Relaxed structures from a DFT study of Co substituting for Si at the coincidence interface of B20 CoSi(001) with O-terminated α-quartz SiO2(0001)

They can include metastable forms and reference structures, such as a clean host or a free molecule. Learned potentials proposed many of the starting structures, and made any amorphous part.

A slab (Co82O84Si115, net moment 26.1 μB), relaxed in r2SCAN with the first 53 atoms held:
281
Lattice="8.7644 0 0 -4.3822 17.5288 0 0 0 35.24" pbc="T T F"
Si 1.779 1.91 15.223
Si 1.935 6.838 15.227
Si 5.923 9.866 15.174
Si 1.665 12.05 15.224
Si -2.712 14.77 15.237
Si 5.79 0.029 15.268
Si 5.902 5.007 15.296
O 5.599 11.293 15.894
O 2.257 5.487 15.989
O 2.32 0.68 16.086
O -2.026 13.551 16.119
O 5.605 1.396 16.151
O 0.958 2.953 16.174
O -3.425 15.816 16.23
O 1.158 16.252 16.186
O 5.63 6.295 16.271
O 6.083 8.739 16.335
O 1.351 13.187 16.349
O 1.503 8 16.36
O 1.635 10.843 16.373
O 6.093 3.86 16.478
Si -2.283 12.115 17.011
Si 5.41 2.585 17.376
Si 5.689 7.503 17.513
Co 2.191 9.478 17.699
Si 1.246 11.928 17.727
Si 1.324 3.064 17.773
Si 1.353 16.142 17.834
Si -3.097 16.15 17.826
Co 2.169 0.791 17.932
Co 6.529 5.221 17.875
Co 2.159 5.287 17.875
Si 1.224 7.343 17.906
Co -2.199 9.685 18.043
Co 2.145 14.01 18.05
Co 6.538 0.801 18.093
Co -2.212 14.024 18.121
Si -0.047 0.686 18.599
Si -0.047 5.081 18.567
Si -0.059 9.455 18.641
Si 4.325 13.792 18.649
Co 3.506 2.916 18.703
Si 4.292 5.077 18.677
Si 4.324 9.534 18.676
Co -0.844 11.763 18.687
Si 4.316 0.619 18.761
Co 7.871 2.94 18.836
Co -0.959 7.318 18.767
Co 3.523 7.393 18.766
Si -0.055 13.936 18.759
Co 3.342 11.687 18.855
Co -0.933 16.084 18.909
Co 3.48 16.097 18.883
O 3.841 3.483 6.537
O -0.764 5.766 6.505
O 3.684 8.122 6.611
O -0.454 11.108 6.557
O -0.424 16.073 6.575
O 7.142 1.26 6.73
O 3.518 12.849 6.786
O 6.4 2.26 7.748
O 1.09 4.448 7.751
O 1.149 9.533 7.79
O 1.087 14.443 7.925
O 2.408 15.056 7.938
O 2.39 5.027 8.036
Si -0.181 5.531 7.992
Si 3.533 3.783 8.1
Si 3.531 8.797 8.071
O 2.458 10.096 8.079
Si -0.074 10.659 8.058
Si 3.468 13.758 8.116
Si -0.1 15.624 8.087
Si 7.652 1.36 8.266
O 4.856 14.472 8.533
O 0.303 1.997 8.612
O 4.869 9.465 8.672
O 0.433 6.813 8.752
O -1.312 9.953 8.809
O -1.333 14.919 8.849
O 2.896 2.533 8.916
O 4.763 4.417 8.929
O 7.419 4.906 8.926
O 0.47 11.819 9.036
O 0.451 16.808 9.041
O 3.004 7.641 9.076
O 7.364 0.179 9.314
O 2.987 12.825 9.349
Si 6.142 9.564 9.649
Si -2.713 14.598 9.605
Si 1.51 2.199 9.672
Si 6.117 4.526 9.794
Si 1.614 7.199 9.771
Si 1.658 12.228 10.036
Si 1.665 17.111 10.048
O 6.434 8.153 10.387
O -2.512 13.221 10.433
O 1.642 0.839 10.512
O 6.429 3.107 10.525
O 1.101 8.457 10.646
O 1.17 3.408 10.688
O -3.092 15.753 10.667
O 1.897 5.974 10.785
O 5.807 10.654 10.803
O 2.12 15.773 10.826
O 5.868 5.641 10.947
O 2.115 10.935 10.894
O 5.531 0.69 11.113
O 1.069 13.341 11.063
Si -2.838 12.089 11.518
Si -2.984 17.123 11.494
Si 1.472 4.674 11.626
Si 6.087 7.114 11.56
Si 1.507 9.648 11.632
Si 5.979 2.114 11.723
Si 1.544 14.667 11.844
O 4.735 7.595 12.313
O 4.552 12.431 12.31
O 0.131 10.048 12.374
O 4.408 17.282 12.363
O 4.732 2.748 12.514
O 0.104 4.937 12.453
O -1.693 17.082 12.464
O 2.693 4.415 12.647
O -1.656 12.006 12.641
O 0.272 15.273 12.618
O 7.237 1.896 12.722
O -1.482 7.05 12.666
O 2.622 9.186 12.698
O 2.719 14.29 12.893
Si 8.181 0.796 13.448
Si 3.84 8.401 13.371
Si -0.637 11.011 13.387
Si -0.65 16.326 13.415
Si 3.78 3.596 13.49
Si -0.537 6.008 13.468
Si 3.832 13.283 13.467
O 0.699 1.521 14.086
O 0.285 17.456 14.109
O 0.655 6.791 14.222
O 4.75 9.492 14.163
O 0.441 11.906 14.205
O 4.721 4.652 14.302
O 4.941 14.137 14.267
O -1.427 10.05 14.434
O 3.053 2.634 14.541
O 3.241 7.379 14.456
O 3.068 12.245 14.477
O -1.494 15.452 14.475
O 7.267 0.055 14.585
O 7.304 5.21 14.552
Co 1.249 2.034 20.027
Si 6.478 4.247 20.004
Si 2.143 4.278 20.018
Co 1.264 6.413 20.049
Co 5.619 6.393 20.035
Si 2.135 8.645 20.026
Co 1.223 10.743 20.003
Co 5.622 2.049 20.089
Si 6.484 8.625 20.066
Co 5.627 10.801 20.123
Si -2.286 12.99 20.098
Si 2.11 13.036 20.116
Co -3.168 15.181 20.121
Si -2.281 17.413 20.115
Si 2.129 17.412 20.126
Co 1.238 15.19 20.17
Si -0.885 6.433 20.848
Si 3.478 2.073 20.879
Si 7.871 2.07 20.902
Si 3.489 6.442 20.874
Si -0.909 10.834 20.865
Si 3.49 10.829 20.915
Si 3.489 15.204 20.948
Co 0.011 4.187 20.966
Co 4.383 4.192 20.954
Co 0.011 8.581 20.987
Co 4.381 8.583 20.979
Co 0.01 12.945 21.002
Co 4.362 12.949 21.037
Si -0.918 15.202 20.968
Co 0.005 17.35 21.043
Co 4.378 17.357 21.038
Co 2.188 5.103 22.223
Co 6.579 5.128 22.194
Co -2.194 9.496 22.22
Co 2.197 9.509 22.211
Co 2.163 0.772 22.254
Co 6.569 0.756 22.272
Si 1.303 2.886 22.299
Si 5.671 2.885 22.292
Si 1.324 7.24 22.265
Si 5.693 7.256 22.264
Si 1.293 11.629 22.319
Si 5.706 11.644 22.339
Co -2.217 13.876 22.273
Co 2.193 13.88 22.281
Si -3.098 16.014 22.344
Si 1.294 16.028 22.371
Si -0.059 5.077 23.093
Si 4.308 5.062 23.093
Co -0.957 7.312 23.128
Co 3.467 7.31 23.134
Si -0.079 9.467 23.114
Si 4.338 9.455 23.122
Si -0.075 13.836 23.134
Si -0.086 0.691 23.174
Si 4.275 0.678 23.178
Co 3.439 2.917 23.191
Co 7.792 2.953 23.156
Co -0.927 11.677 23.188
Co 3.419 11.7 23.191
Si 4.322 13.83 23.175
Co -0.98 16.103 23.186
Co 3.419 16.072 23.207
Co 1.231 2.015 24.447
Co 5.594 2.017 24.412
Co 1.255 6.387 24.391
Co 5.644 6.362 24.387
Co 1.293 10.71 24.427
Si 2.113 4.244 24.474
Si 6.527 4.255 24.537
Si 2.159 8.578 24.466
Si 6.544 8.63 24.517
Co 5.646 10.76 24.467
Co 1.292 15.125 24.469
Co -3.158 15.151 24.495
Si -2.239 12.99 24.573
Si 2.142 12.957 24.637
Si -2.304 17.371 24.618
Si 2.095 17.385 24.608
Si -0.934 15.145 25.203
Si 3.449 2.042 25.335
Si 7.868 2.121 25.312
Co 4.373 4.203 25.345
Si -0.846 6.46 25.3
Co 0.023 8.587 25.304
Co 4.422 8.556 25.309
Co -0.031 13.033 25.327
Co 0.015 4.237 25.354
Si 3.564 6.457 25.351
Si 3.514 10.807 25.361
Si -0.776 10.858 25.443
Co 4.405 12.941 25.396
Si 3.517 15.116 25.415
Co 4.285 17.387 25.371
Co -0.042 17.339 25.462
Co 2.159 5.19 26.536
Co 6.463 1.023 26.645
Co 6.608 5.207 26.611
Co 2.229 9.404 26.564
Co -2.174 9.52 26.608
Co 2.105 0.755 26.711
Si 1.266 7.284 26.823
Co 2.147 13.719 26.841
Co -2.216 13.913 26.777
Co 2.185 16.284 26.79
Si 1.228 2.915 26.89
Co 1.126 11.47 26.878
Si 5.728 11.615 26.928
Si 5.596 3.096 27.022
Si 5.649 7.299 26.96
Co 0.201 15.147 27.095
Co -3.939 16.018 27.348
Co 3.366 2.969 27.429
Co -0.894 7.358 27.435
Si -1.661 16.252 27.392
Si -0.161 0.824 27.459
Si 4.338 0.895 27.49
Co 7.838 3.042 27.475
Co 3.438 7.354 27.487
Si -0.037 9.481 27.543
Si 4.381 9.463 27.515
Co 3.475 11.572 27.487
Si -0.01 5.179 27.59
Co 4.41 5.217 27.574
Si -0.281 13.02 27.613
Si 4.412 13.636 27.628
Si 2.843 15.2 28.607
Si 2.428 4.608 28.692
Si 2.015 10.319 28.753

A slab (Co81O84Si116, net moment 17.8 μB), relaxed in r2SCAN with the first 53 atoms held:
281
Lattice="8.7644 0 0 -4.3822 17.5288 0 0 0 35.24" pbc="T T F"
Si 1.779 1.91 15.223
Si 1.935 6.838 15.227
Si 5.923 9.866 15.174
Si 1.665 12.05 15.224
Si -2.712 14.77 15.237
Si 5.79 0.029 15.268
Si 5.902 5.007 15.296
O 5.599 11.293 15.894
O 2.257 5.487 15.989
O 2.32 0.68 16.086
O -2.026 13.551 16.119
O 5.605 1.396 16.151
O 0.958 2.953 16.174
O -3.425 15.816 16.23
O 1.158 16.252 16.186
O 5.63 6.295 16.271
O 6.083 8.739 16.335
O 1.351 13.187 16.349
O 1.503 8 16.36
O 1.635 10.843 16.373
O 6.093 3.86 16.478
Si -2.283 12.115 17.011
Si 5.41 2.585 17.376
Si 5.689 7.503 17.513
Co 2.191 9.478 17.699
Si 1.246 11.928 17.727
Si 1.324 3.064 17.773
Si 1.353 16.142 17.834
Si -3.097 16.15 17.826
Co 2.169 0.791 17.932
Co 6.529 5.221 17.875
Co 2.159 5.287 17.875
Si 1.224 7.343 17.906
Co -2.199 9.685 18.043
Co 2.145 14.01 18.05
Co 6.538 0.801 18.093
Co -2.212 14.024 18.121
Si -0.047 0.686 18.599
Si -0.047 5.081 18.567
Si -0.059 9.455 18.641
Si 4.325 13.792 18.649
Co 3.506 2.916 18.703
Si 4.292 5.077 18.677
Si 4.324 9.534 18.676
Co -0.844 11.763 18.687
Si 4.316 0.619 18.761
Co 7.871 2.94 18.836
Co -0.959 7.318 18.767
Co 3.523 7.393 18.766
Si -0.055 13.936 18.759
Co 3.342 11.687 18.855
Co -0.933 16.084 18.909
Co 3.48 16.097 18.883
O 3.845 3.488 6.537
O -0.758 5.769 6.503
O 3.689 8.126 6.61
O -0.448 11.111 6.556
O -0.419 16.077 6.575
O 7.138 1.266 6.731
O 3.516 12.852 6.783
O 6.395 2.263 7.752
O 1.088 4.448 7.753
O 1.148 9.532 7.791
O 1.083 14.442 7.926
O 2.404 15.055 7.935
O 2.388 5.028 8.034
Si -0.183 5.532 7.993
Si 3.532 3.784 8.1
Si 3.531 8.798 8.07
O 2.455 10.096 8.079
Si -0.074 10.658 8.057
Si 3.466 13.758 8.114
Si -0.101 15.624 8.087
Si 7.649 1.363 8.268
O 4.852 14.472 8.535
O 0.298 2 8.615
O 4.866 9.468 8.675
O 0.43 6.813 8.756
O -1.314 9.95 8.805
O -1.335 14.917 8.845
O 2.893 2.534 8.914
O 4.759 4.418 8.934
O 7.415 4.907 8.924
O 0.467 11.816 9.04
O 0.448 16.807 9.044
O 3.003 7.641 9.073
O 7.361 0.179 9.312
O 2.984 12.824 9.345
Si 6.142 9.565 9.649
Si -2.714 14.599 9.604
Si 1.508 2.201 9.672
Si 6.116 4.527 9.796
Si 1.614 7.2 9.771
Si 1.657 12.228 10.036
Si 1.663 17.111 10.049
O 6.434 8.154 10.387
O -2.513 13.225 10.435
O 1.642 0.843 10.513
O 6.43 3.108 10.526
O 1.102 8.46 10.646
O 1.17 3.412 10.688
O -3.091 15.757 10.664
O 1.9 5.976 10.786
O 5.811 10.657 10.803
O 2.12 15.774 10.826
O 5.869 5.642 10.949
O 2.116 10.937 10.896
O 5.529 0.691 11.113
O 1.069 13.342 11.062
Si -2.837 12.091 11.519
Si -2.984 17.125 11.494
Si 1.472 4.677 11.626
Si 6.085 7.116 11.561
Si 1.506 9.65 11.633
Si 5.979 2.115 11.723
Si 1.544 14.668 11.844
O 4.732 7.598 12.311
O 4.552 12.431 12.309
O 0.102 4.942 12.45
O 0.129 10.05 12.372
O 4.408 17.282 12.363
O 4.731 2.75 12.514
O -1.694 17.083 12.465
O 2.691 4.416 12.649
O -1.657 12.009 12.643
O 0.272 15.274 12.618
O 7.236 1.896 12.722
O -1.485 7.053 12.669
O 2.619 9.188 12.701
O 2.718 14.29 12.894
Si 8.18 0.796 13.449
Si 3.839 8.402 13.371
Si -0.638 11.012 13.387
Si -0.65 16.326 13.415
Si 3.779 3.596 13.491
Si -0.538 6.01 13.468
Si 3.832 13.283 13.467
O 0.699 1.521 14.086
O 0.285 17.456 14.109
O 0.655 6.791 14.222
O 4.75 9.492 14.163
O 0.442 11.906 14.204
O 4.721 4.652 14.303
O 4.941 14.137 14.267
O -1.427 10.051 14.434
O 3.053 2.633 14.54
O 3.241 7.379 14.456
O 3.068 12.245 14.478
O -1.494 15.452 14.475
O 7.267 0.054 14.585
O 7.304 5.21 14.551
Co 1.252 2.033 20.025
Si 6.475 4.248 20.009
Si 2.146 4.279 20.018
Co 5.619 6.394 20.033
Si 2.136 8.648 20.03
Co 1.223 10.749 19.995
Co 5.621 2.049 20.087
Co 1.256 6.41 20.053
Si 6.48 8.626 20.066
Co 5.625 10.805 20.119
Si -2.287 12.99 20.098
Si 2.11 13.036 20.115
Co -3.167 15.182 20.119
Si -2.279 17.414 20.116
Si 2.13 17.414 20.125
Co 1.239 15.19 20.169
Si 3.477 2.074 20.886
Si 7.875 2.072 20.903
Co 4.372 4.192 20.949
Si -0.893 6.435 20.857
Si 3.489 6.445 20.874
Si -0.911 10.832 20.862
Si 3.487 10.824 20.915
Si 3.49 15.204 20.946
Co 0.022 4.191 20.962
Co 0.006 8.585 20.971
Co 4.385 8.581 20.977
Co 0.011 12.945 21.001
Co 4.36 12.949 21.035
Si -0.916 15.203 20.967
Co 0.007 17.352 21.044
Co 4.377 17.357 21.032
Co 2.178 5.117 22.223
Co 6.56 5.113 22.185
Co -2.201 9.501 22.226
Co 2.178 9.519 22.216
Co 2.167 0.761 22.255
Co 6.569 0.759 22.264
Si 1.309 2.887 22.298
Si 5.667 2.89 22.295
Si 1.308 7.248 22.27
Si 5.691 7.248 22.274
Si 1.29 11.63 22.318
Si 5.704 11.646 22.332
Co -2.214 13.878 22.271
Co 2.193 13.883 22.28
Si -3.093 16.019 22.34
Si 1.298 16.032 22.37
Co 7.791 2.953 23.148
Si -0.074 5.085 23.082
Si 4.312 5.067 23.092
Co -0.942 7.317 23.121
Co 3.447 7.297 23.126
Si 4.322 9.45 23.117
Si -0.083 9.466 23.113
Si -0.072 13.841 23.133
Si -0.081 0.694 23.163
Si 4.277 0.691 23.179
Co 3.439 2.928 23.183
Co -0.93 11.68 23.186
Co 3.418 11.704 23.191
Si 4.326 13.832 23.172
Co -0.969 16.105 23.183
Co 3.423 16.074 23.202
Co 1.244 2.013 24.444
Co 5.609 2.012 24.417
Co 1.243 6.379 24.413
Co 5.624 6.377 24.413
Co 1.291 10.715 24.43
Si 2.124 4.253 24.486
Si 6.504 4.261 24.522
Si 2.152 8.587 24.462
Si 6.537 8.626 24.507
Co 5.637 10.757 24.453
Co 1.3 15.133 24.471
Co -3.149 15.154 24.49
Si -2.233 12.996 24.569
Si 2.146 12.962 24.637
Si -2.288 17.37 24.603
Si 2.105 17.393 24.607
Si -0.923 15.155 25.205
Si 7.86 2.115 25.297
Co -0.016 4.255 25.334
Si -0.885 6.469 25.285
Si 3.51 6.456 25.308
Co 0.023 8.583 25.306
Co 4.406 8.56 25.314
Co -0.027 13.039 25.323
Si 3.485 2.072 25.357
Co 4.371 4.221 25.359
Si 3.513 10.811 25.364
Si -0.771 10.868 25.435
Co 4.413 12.939 25.393
Si 3.527 15.116 25.407
Co 4.294 17.385 25.36
Co -0.021 17.353 25.474
Co 2.151 5.174 26.585
Co 6.544 5.199 26.61
Co 2.239 9.404 26.57
Co -2.163 9.54 26.588
Co 2.15 0.739 26.689
Co 6.489 1.032 26.669
Si 1.27 2.846 26.658
Co 2.167 13.722 26.842
Co -2.198 13.914 26.774
Co 2.212 16.291 26.791
Si 1.275 7.293 26.859
Si 5.663 7.322 26.91
Co 1.142 11.478 26.871
Si 5.738 11.618 26.928
Si 5.639 3.1 27.024
Co 0.225 15.148 27.092
Co -3.908 16.005 27.326
Co -0.914 7.389 27.417
Si -1.634 16.247 27.404
Si -0.13 0.793 27.455
Si 4.356 0.93 27.513
Co 7.941 3.04 27.52
Co 3.371 3.051 27.508
Si 4.309 5.182 27.522
Si -0.076 5.253 27.527
Co 3.485 7.342 27.468
Si -0.033 9.494 27.524
Si 4.396 9.46 27.514
Co 3.488 11.572 27.494
Si -0.261 13.025 27.61
Si 4.432 13.634 27.627
Si 2.873 15.205 28.606
Si 1.545 3.956 28.733
Si 2.006 10.34 28.751

A slab (Co81O84Si116, net moment 16.7 μB), relaxed in r2SCAN with the first 53 atoms held:
281
Lattice="8.7644 0 0 -4.3822 17.5288 0 0 0 35.24" pbc="T T F"
Si 1.779 1.91 15.223
Si 1.935 6.838 15.227
Si 5.923 9.866 15.174
Si 1.665 12.05 15.224
Si -2.712 14.77 15.237
Si 5.79 0.029 15.268
Si 5.902 5.007 15.296
O 5.599 11.293 15.894
O 2.257 5.487 15.989
O 2.32 0.68 16.086
O -2.026 13.551 16.119
O 5.605 1.396 16.151
O 0.958 2.953 16.174
O -3.425 15.816 16.23
O 1.158 16.252 16.186
O 5.63 6.295 16.271
O 6.083 8.739 16.335
O 1.351 13.187 16.349
O 1.503 8 16.36
O 1.635 10.843 16.373
O 6.093 3.86 16.478
Si -2.283 12.115 17.011
Si 5.41 2.585 17.376
Si 5.689 7.503 17.513
Co 2.191 9.478 17.699
Si 1.246 11.928 17.727
Si 1.324 3.064 17.773
Si 1.353 16.142 17.834
Si -3.097 16.15 17.826
Co 2.169 0.791 17.932
Co 6.529 5.221 17.875
Co 2.159 5.287 17.875
Si 1.224 7.343 17.906
Co -2.199 9.685 18.043
Co 2.145 14.01 18.05
Co 6.538 0.801 18.093
Co -2.212 14.024 18.121
Si -0.047 0.686 18.599
Si -0.047 5.081 18.567
Si -0.059 9.455 18.641
Si 4.325 13.792 18.649
Co 3.506 2.916 18.703
Si 4.292 5.077 18.677
Si 4.324 9.534 18.676
Co -0.844 11.763 18.687
Si 4.316 0.619 18.761
Co 7.871 2.94 18.836
Co -0.959 7.318 18.767
Co 3.523 7.393 18.766
Si -0.055 13.936 18.759
Co 3.342 11.687 18.855
Co -0.933 16.084 18.909
Co 3.48 16.097 18.883
O 3.843 3.491 6.537
O -0.765 5.772 6.506
O 3.688 8.127 6.61
O -0.451 11.112 6.557
O -0.42 16.077 6.575
O 7.138 1.267 6.731
O 3.516 12.852 6.783
O 1.087 4.451 7.748
O 6.394 2.263 7.752
O 1.147 9.533 7.789
O 1.083 14.442 7.925
O 2.404 15.056 7.936
O 2.387 5.028 8.037
Si -0.185 5.533 7.993
Si 3.53 3.784 8.101
Si 3.53 8.799 8.071
O 2.454 10.097 8.08
Si -0.075 10.658 8.058
Si 3.465 13.758 8.115
Si -0.101 15.624 8.087
Si 7.648 1.363 8.268
O 4.852 14.472 8.535
O 0.297 2 8.615
O 4.865 9.468 8.676
O 0.429 6.813 8.757
O -1.315 9.95 8.805
O -1.336 14.917 8.845
O 2.892 2.532 8.912
O 4.757 4.417 8.935
O 7.414 4.907 8.924
O 0.467 11.816 9.041
O 0.447 16.806 9.045
O 3.002 7.64 9.073
O 7.361 0.179 9.312
O 2.984 12.823 9.345
Si 6.142 9.565 9.649
Si -2.714 14.599 9.605
Si 1.507 2.201 9.672
Si 6.115 4.526 9.796
Si 1.614 7.2 9.771
Si 1.657 12.227 10.036
Si 1.663 17.111 10.049
O 6.433 8.153 10.387
O -2.513 13.223 10.434
O 1.641 0.843 10.514
O 6.43 3.108 10.526
O 1.102 8.46 10.646
O 1.171 3.412 10.687
O -3.09 15.756 10.665
O 1.9 5.977 10.787
O 5.811 10.656 10.804
O 2.121 15.774 10.827
O 5.868 5.641 10.949
O 2.116 10.937 10.896
O 5.529 0.691 11.113
O 1.069 13.342 11.062
Si -2.837 12.09 11.519
Si -2.984 17.125 11.494
Si 1.472 4.677 11.626
Si 6.085 7.115 11.561
Si 1.506 9.65 11.633
Si 5.979 2.115 11.723
Si 1.544 14.668 11.845
O 4.732 7.598 12.311
O 4.552 12.431 12.309
O 0.102 4.941 12.45
O 0.129 10.05 12.372
O 4.408 17.282 12.363
O 4.731 2.75 12.514
O -1.694 17.083 12.465
O 2.691 4.416 12.65
O -1.657 12.009 12.643
O 0.271 15.274 12.617
O 7.236 1.895 12.723
O -1.485 7.053 12.669
O 2.619 9.187 12.701
O 2.718 14.29 12.894
Si 8.18 0.796 13.449
Si 3.839 8.402 13.372
Si -0.638 11.012 13.387
Si -0.65 16.326 13.415
Si 3.779 3.596 13.491
Si -0.538 6.01 13.468
Si 3.832 13.283 13.467
O 0.699 1.521 14.086
O 0.285 17.456 14.109
O 0.655 6.791 14.222
O 4.75 9.492 14.162
O 0.442 11.906 14.204
O 4.721 4.652 14.303
O 4.941 14.137 14.267
O -1.427 10.052 14.434
O 3.054 2.633 14.541
O 3.241 7.379 14.456
O 3.068 12.245 14.478
O -1.494 15.452 14.475
O 7.267 0.054 14.585
O 7.304 5.21 14.551
Co 1.254 2.031 20.021
Si 6.477 4.248 20.004
Si 2.148 4.277 20.013
Co 5.62 6.398 20.032
Si 2.136 8.65 20.028
Co 1.222 10.753 19.996
Co 5.623 2.049 20.085
Co 1.258 6.409 20.051
Si 6.482 8.63 20.071
Co 5.623 10.804 20.12
Si -2.288 12.988 20.098
Si 2.113 13.039 20.118
Co -3.168 15.177 20.126
Si -2.278 17.412 20.118
Si 2.131 17.413 20.126
Co 1.237 15.188 20.17
Si 3.479 2.07 20.882
Si 7.876 2.068 20.898
Co 4.377 4.194 20.943
Si -0.889 6.441 20.856
Si 3.492 6.45 20.874
Si -0.915 10.831 20.863
Si 3.486 10.827 20.916
Co 0.023 4.186 20.958
Co 0.009 8.593 20.965
Co 4.381 8.585 20.982
Co 0.01 12.944 21.005
Co 4.362 12.952 21.039
Si -0.915 15.207 20.972
Si 3.489 15.207 20.952
Co 0.012 17.351 21.044
Co 4.378 17.355 21.034
Co 2.184 5.112 22.207
Co 6.563 5.115 22.175
Co -2.213 9.504 22.232
Co 2.182 9.517 22.215
Co 2.166 0.755 22.255
Co 6.573 0.761 22.268
Si 1.308 2.874 22.292
Si 5.67 2.889 22.29
Si 1.317 7.257 22.256
Si 5.697 7.257 22.272
Si 1.295 11.634 22.313
Si 5.69 11.641 22.343
Co -2.222 13.878 22.268
Co 2.189 13.89 22.287
Si -3.093 16.022 22.353
Si 1.297 16.033 22.376
Co 7.793 2.951 23.147
Si -0.077 5.085 23.066
Si 4.318 5.072 23.081
Co -0.941 7.32 23.117
Co 3.452 7.32 23.133
Si -0.089 9.466 23.1
Si 4.33 9.461 23.136
Si -0.076 13.847 23.134
Si -0.072 0.693 23.168
Si 4.275 0.689 23.181
Co 3.449 2.917 23.159
Co -0.942 11.691 23.178
Co 3.411 11.69 23.19
Si 4.318 13.827 23.187
Co -0.966 16.106 23.193
Co 3.42 16.079 23.209
Co 5.607 2.013 24.416
Si 2.114 4.22 24.423
Co 1.248 6.374 24.367
Co 5.644 6.386 24.402
Co 1.283 10.716 24.409
Co 1.239 2.018 24.458
Si 6.52 4.27 24.517
Si 2.162 8.614 24.487
Si 6.525 8.629 24.512
Co 5.641 10.767 24.486
Co 1.295 15.132 24.477
Co -3.153 15.162 24.493
Si -2.251 13.002 24.581
Si 2.142 12.958 24.633
Si -2.288 17.378 24.629
Si 2.101 17.389 24.611
Si -0.927 15.148 25.213
Si 7.871 2.113 25.297
Co -0.008 4.246 25.316
Co 4.393 4.226 25.332
Si -0.88 6.473 25.284
Si 3.543 6.456 25.286
Co 0.01 8.604 25.303
Co -0.036 13.022 25.314
Si 3.474 2.1 25.356
Co 4.398 8.549 25.356
Si 3.477 10.794 25.378
Si -0.809 10.867 25.39
Co 4.393 12.931 25.418
Si 3.532 15.117 25.412
Co 4.3 17.393 25.373
Co -0.031 17.355 25.479
Co 2.187 5.132 26.454
Co 6.583 5.221 26.619
Si 1.288 7.168 26.567
Co -2.174 9.519 26.628
Co 2.16 0.812 26.72
Co 6.482 1.014 26.653
Co 2.212 9.363 26.671
Co 1.177 11.453 26.838
Co 2.183 13.697 26.837
Co -2.177 13.915 26.788
Co 2.217 16.284 26.798
Si 1.249 2.946 26.875
Si 5.692 7.325 26.946
Si 5.756 11.632 26.921
Si 5.64 3.084 26.968
Co 0.238 15.14 27.099
Co -3.897 16.031 27.329
Co 7.856 3.047 27.448
Si -1.611 16.285 27.38
Si -0.122 0.852 27.451
Si 4.362 0.949 27.517
Co 3.409 3.123 27.516
Si 4.422 5.202 27.482
Co 3.366 7.242 27.537
Co -0.769 7.372 27.502
Si 4.376 9.4 27.549
Si -0.055 9.59 27.482
Co 3.512 11.569 27.509
Si 0.002 5.139 27.577
Si -0.229 13.006 27.598
Si 4.451 13.652 27.648
Si 2.876 15.186 28.613
Si 2.387 5.234 28.758
Si 1.424 8.06 28.761
